Relaxed structures from a DFT study of a free-standing (110) film of 4 cation layers cut from rutile (P42/mnm) GeO2; 2×1 cell, with 1 NH3 taken up on each face per 36 Å² cell

They can include metastable forms, forms that only their symmetry keeps from distorting, and reference structures, such as a clean host or a free molecule. Many lattices were held, and may come from another functional. Learned potentials proposed many of the starting structures, and made any amorphous part.

A film (16 Ge, 6 H, 2 N and 32 O atoms), relaxed in r2SCAN+rVV10:
56
Lattice="5.7493 0 0 0 6.2284 0 0 0 28.2" pbc="T T F"
H 2.064 0.143 6.978
H 3.71 0.143 6.98
H 2.886 4.926 7.277
N 2.886 5.952 7.399
O 0.011 3.097 8.135
O 2.886 3.127 8.14
O 1.416 1.131 9.292
O 4.354 1.131 9.293
Ge 1.433 3.076 9.261
Ge 4.338 3.077 9.262
O 1.404 5.013 9.394
O 4.366 5.013 9.395
Ge 2.885 6.183 9.437
Ge 0.01 6.198 9.658
O 0.011 3.046 10.601
O 2.885 3.056 10.572
O 2.885 0 11.336
O 0.011 0.012 11.428
Ge 2.884 3.1 12.432
O 1.454 1.886 12.545
O 4.315 1.886 12.544
Ge 0.01 3.098 12.463
O 1.451 4.321 12.512
O 4.319 4.321 12.512
Ge 1.465 6.219 12.624
Ge 4.305 6.22 12.624
O 0.01 6.216 13.805
O 2.885 6.216 13.802
O 0.011 3.108 14.395
O 2.886 3.109 14.398
Ge 1.465 3.111 15.575
Ge 4.306 3.111 15.576
O 1.452 1.212 15.682
O 4.318 1.212 15.682
O 1.454 5.005 15.661
O 4.316 5.006 15.662
Ge 0.01 6.218 15.738
Ge 2.885 6.22 15.768
O 0.011 3.13 16.772
O 2.885 3.119 16.864
O 0.011 6.179 17.6
O 2.885 6.189 17.629
Ge 0.01 3.102 18.542
O 1.403 1.917 18.811
O 4.367 1.917 18.81
Ge 2.885 3.087 18.762
O 1.416 4.264 18.903
O 4.354 4.264 18.902
Ge 1.433 6.21 18.941
Ge 4.338 6.21 18.939
O 2.886 0.031 20.061
O 0.01 6.228 20.066
N 2.888 2.862 20.801
H 2.889 1.836 20.927
H 2.066 3.283 21.222
H 3.712 3.283 21.217

A film (16 Ge, 6 H, 2 N and 32 O atoms), relaxed in r2SCAN+rVV10:
56
Lattice="5.7493 0 0 0 6.2284 0 0 0 28.1" pbc="T T F"
H 2.025 6.226 7.013
H 2.919 2.271 7.32
H 2.919 3.947 7.314
O 2.925 0.006 7.357
N 2.891 3.111 7.902
O 0.006 3.112 8.024
Ge 2.879 0 9.194
O 1.394 1.187 9.229
O 4.352 1.187 9.242
Ge 1.387 3.114 9.175
Ge 4.375 3.115 9.18
O 1.394 5.042 9.222
O 4.352 5.042 9.236
Ge 5.746 0 9.506
O 2.875 3.117 10.404
O 0.004 3.118 10.499
O 2.874 6.225 11.18
O 0.003 6.224 11.28
Ge 2.875 3.113 12.298
O 1.447 1.901 12.381
O 4.305 1.901 12.379
Ge 0.001 3.114 12.362
O 1.447 4.327 12.392
O 4.304 4.327 12.39
Ge 1.464 0 12.46
Ge 4.288 0 12.458
O 0.001 0.007 13.65
O 2.876 0.009 13.656
O 0.001 3.104 14.265
O 2.877 3.103 14.263
Ge 1.46 3.114 15.445
Ge 4.294 3.114 15.445
O 1.442 1.218 15.544
O 4.31 1.218 15.544
O 1.445 5.008 15.511
O 4.307 5.008 15.512
Ge 0.001 6.223 15.582
Ge 2.876 6.225 15.617
O 0.002 3.138 16.636
O 2.876 3.127 16.73
O 0.002 6.183 17.451
O 2.876 6.193 17.481
Ge 0.001 3.11 18.406
Ge 2.876 3.095 18.63
O 1.395 1.925 18.67
O 4.358 1.925 18.67
O 1.408 4.272 18.766
O 4.345 4.272 18.765
Ge 1.424 6.219 18.792
Ge 4.329 6.219 18.792
O 0.002 0.008 19.918
O 2.877 0.04 19.914
N 2.877 2.866 20.666
H 2.876 1.839 20.788
H 2.055 3.286 21.087
H 3.701 3.285 21.085
